Relaxed surfaces of AlCuAs2K2 (Ibam)

Miller indices refer to the conventional cell with roughly a = 5.9 Å, b = 15.4 Å, c = 6.0 Å. A slab's termination, or an adsorbate's site, needn't be the most stable one. Unless it was free, the lattice is the bulk crystal's, which may come from another functional.

A (010) slab (4 Al, 8 As, 4 Cu and 8 K atoms), relaxed in r2SCAN+rVV10:
24
Lattice="5.9104 0 0 0 6.044 0 0 0 28.7339" pbc="T T F"
K 4.35 0 7.741
K 1.56 3.022 7.741
As 1.423 0 9.07
As 4.487 3.022 9.07
Al 0 1.511 10.487
Cu 2.955 1.511 10.483
Al 0 4.533 10.487
Cu 2.955 4.533 10.483
As 4.502 0 11.913
As 1.409 3.022 11.913
K 1.589 0 13.195
K 4.322 3.022 13.195
K 4.544 0 15.539
K 1.367 3.022 15.539
As 1.547 0 16.821
As 4.364 3.022 16.821
Al 2.955 1.511 18.247
Al 2.955 4.533 18.247
Cu 0 1.511 18.251
Cu 0 4.533 18.251
As 4.378 0 19.664
As 1.532 3.022 19.664
K 1.395 0 20.993
K 4.515 3.022 20.993

A (010) slab (6 Al, 12 As, 6 Cu and 12 K atoms), relaxed in r2SCAN+rVV10 with the first 12 atoms held:
36
Lattice="5.9104 0 0 0 6.044 0 0 0 36.4898" pbc="T T F"
K 4.543 0 15.536
K 1.367 3.022 15.536
As 1.546 0 16.819
As 4.364 3.022 16.819
Cu 0 1.511 18.245
Al 2.955 1.511 18.245
Cu 0 4.533 18.245
Al 2.955 4.533 18.245
As 4.364 0 19.671
As 1.546 3.022 19.671
K 1.367 0 20.954
K 4.543 3.022 20.954
K 4.35 0 7.741
K 1.56 3.022 7.741
As 1.423 0 9.07
As 4.487 3.022 9.07
Al 0 1.511 10.487
Cu 2.955 1.511 10.483
Al 0 4.533 10.487
Cu 2.955 4.533 10.483
As 4.502 0 11.913
As 1.409 3.022 11.913
K 1.589 0 13.195
K 4.322 3.022 13.195
K 4.322 0 23.295
K 1.589 3.022 23.295
As 1.409 0 24.577
As 4.502 3.022 24.577
Al 0 1.511 26.003
Cu 2.955 1.511 26.007
Al 0 4.533 26.003
Cu 2.955 4.533 26.007
As 4.487 0 27.419
As 1.423 3.022 27.419
K 1.56 0 28.749
K 4.35 3.022 28.749
